Relaxed structures: P-6m2 WN(0001) on I4/mcm W5Si3(110)

5 cells of WN(0001) on 1 of W5Si3(110), with [10-10] along [001]; the film is strained by +0.0% and −4.6% in the plane and +1.8% along its normal. The learned potential PET-MAD placed the film on the substrate, for up to three pairs of terminations. DFT then relaxed up to 6 Å on each side of the interface, with the rest of the substrate held and the rest of the film rigid, and the same atoms of each slab alone.

The strained slab of P-6m2 WN(0001) alone (20 N and 20 W atoms), relaxed in r2SCAN+rVV10:
40
Lattice="4.9253 0 0 2.4627 6.785 0 0 0 23.04" pbc="T T F"
W 3.46 0.844 6.542
W 0.998 2.201 6.542
W 3.46 3.558 6.542
W 5.923 4.915 6.542
W 3.46 6.272 6.542
N 5.038 0.843 8.002
N 2.575 2.2 8.002
N 5.038 3.557 8.002
N 2.575 4.914 8.002
N 5.038 6.271 8.002
W 3.413 0.849 9.442
W 0.95 2.206 9.442
W 3.413 3.563 9.442
W 5.876 4.92 9.442
W 3.413 6.277 9.442
N 5.049 0.851 10.926
N 2.586 2.208 10.926
N 5.049 3.564 10.926
N 2.586 4.921 10.926
N 5.049 6.278 10.926
W 3.435 0.855 12.367
W 0.973 2.212 12.367
W 3.435 3.569 12.367
W 5.898 4.926 12.367
W 3.435 6.283 12.367
N 5.051 0.855 13.764
N 2.589 2.212 13.764
N 5.051 3.568 13.764
N 2.588 4.925 13.764
N 5.051 6.282 13.764
W 3.395 0.854 15.289
W 0.933 2.211 15.289
W 3.395 3.568 15.289
W 5.858 4.925 15.289
W 3.395 6.282 15.289
N 5 0.855 16.447
N 2.538 2.212 16.447
N 5.001 3.569 16.447
N 2.538 4.926 16.447
N 5 6.283 16.447

The interface (20 N, 12 Si and 40 W atoms), relaxed in r2SCAN+rVV10:
72
Lattice="4.9253 0 0 2.4627 6.785 0 0 0 38.4" pbc="T T F"
Si 2.461 3.393 7.022
W 4.928 2.128 7.265
W 4.926 4.659 7.265
W 2.466 1.084 8.103
W 2.466 5.706 8.1
Si 4.925 1.072 9.483
W 1.244 3.391 9.469
W 3.686 3.394 9.467
Si 4.929 5.714 9.48
W 2.465 1.014 10.802
W 2.465 5.771 10.803
Si 2.462 3.392 11.747
W 4.926 2.033 11.842
W 4.926 4.754 11.841
Si 1.231 0 12.846
Si 3.694 0 12.846
W 2.463 2.029 13.85
W 2.463 4.756 13.85
Si 4.925 3.393 13.962
W 4.924 1.015 14.851
W 4.922 5.77 14.851
Si 2.464 1.125 16.262
W 1.242 3.393 16.252
W 3.687 3.391 16.254
Si 2.465 5.66 16.261
W 4.933 1 17.558
W 4.927 5.785 17.56
Si 4.938 3.393 18.5
W 2.482 2.111 18.784
W 2.478 4.674 18.782
Si 1.226 0.026 19.515
Si 6.153 6.759 19.514
W 4.871 2.01 20.524
W 4.878 4.776 20.524
W 2.5 3.391 21.432
W 2.472 0.734 21.561
W 2.473 6.047 21.56
N 4.069 0.661 23.043
N 4.069 6.12 23.047
N 1.632 2.041 23.058
N 4.007 3.391 23.065
N 6.557 4.743 23.058
W 4.893 2.038 24.318
W 4.895 4.745 24.318
W 2.445 0.681 24.422
W 2.453 3.392 24.421
W 2.445 6.103 24.421
N 4.076 0.683 25.837
N 4.079 3.389 25.84
N 4.077 6.098 25.838
N 1.609 2.03 25.86
N 6.533 4.752 25.858
W 2.462 0.679 27.294
W 4.925 2.036 27.294
W 2.462 3.393 27.294
W 4.925 4.75 27.294
W 2.462 6.107 27.294
N 4.077 0.679 28.692
N 1.615 2.036 28.692
N 4.077 3.393 28.692
N 6.54 4.75 28.692
N 4.077 6.107 28.692
W 2.422 0.679 30.216
W 4.884 2.036 30.216
W 2.422 3.393 30.216
W 4.884 4.75 30.216
W 2.422 6.107 30.216
N 4.027 0.679 31.374
N 1.564 2.036 31.374
N 4.027 3.393 31.374
N 6.49 4.75 31.374
N 4.027 6.107 31.374

The interface (20 N, 12 Si and 40 W atoms), relaxed in r2SCAN+rVV10:
72
Lattice="4.9253 0 0 2.4627 6.785 0 0 0 38.4" pbc="T T F"
Si 1.232 0.001 6.708
Si 2.467 3.392 7.654
W 4.955 2.014 7.762
W 4.89 4.77 7.764
W 2.559 1.022 8.646
W 2.37 5.763 8.647
Si 4.945 1.097 10.057
W 1.239 3.382 10.069
W 3.691 3.404 10.073
Si 4.91 5.69 10.057
W 2.462 1.002 11.399
W 2.466 5.783 11.399
Si 2.463 3.393 12.32
W 4.925 2.029 12.432
W 4.925 4.756 12.432
Si 1.231 0 13.436
Si 3.694 0 13.436
W 2.463 2.029 14.44
W 2.463 4.756 14.44
Si 4.927 3.394 14.567
W 4.929 1.001 15.436
W 4.921 5.787 15.442
Si 2.486 1.107 16.847
W 3.701 3.37 16.846
W 6.155 3.409 16.849
Si 2.437 5.678 16.83
W 5.016 1.076 18.124
W 4.82 5.695 18.13
W 2.484 4.713 19.217
W 2.425 2.074 19.254
Si 4.926 3.38 19.391
Si 6.14 6.775 19.856
W 1.184 0.014 20.71
W 1.244 2.646 21.682
W 3.694 4.068 21.662
W 3.689 1.323 21.852
W 6.186 5.416 21.852
N 2.812 2.751 23.198
N 5.284 4.054 23.228
N 5.324 1.374 23.305
N 2.855 5.413 23.3
N 2.883 0.007 23.353
W 1.226 0.001 24.603
W 3.671 4.065 24.642
W 3.704 1.368 24.692
W 1.215 2.726 24.654
W 6.164 5.42 24.689
N 2.848 0.001 26.131
N 5.317 1.356 26.126
N 2.854 2.712 26.115
N 5.314 4.072 26.119
N 2.848 5.428 26.128
W 1.24 0.001 27.572
W 3.702 1.358 27.572
W 1.24 2.716 27.572
W 3.702 4.072 27.572
W 6.165 5.429 27.572
N 2.855 0.001 28.97
N 5.318 1.358 28.97
N 2.855 2.715 28.97
N 5.318 4.072 28.97
N 2.855 5.429 28.97
W 1.199 0.001 30.495
W 3.662 1.358 30.495
W 1.199 2.715 30.495
W 3.662 4.072 30.495
W 6.125 5.429 30.495
N 2.805 0.001 31.652
N 5.267 1.358 31.652
N 2.805 2.715 31.652
N 5.267 4.072 31.652
N 2.805 5.429 31.652
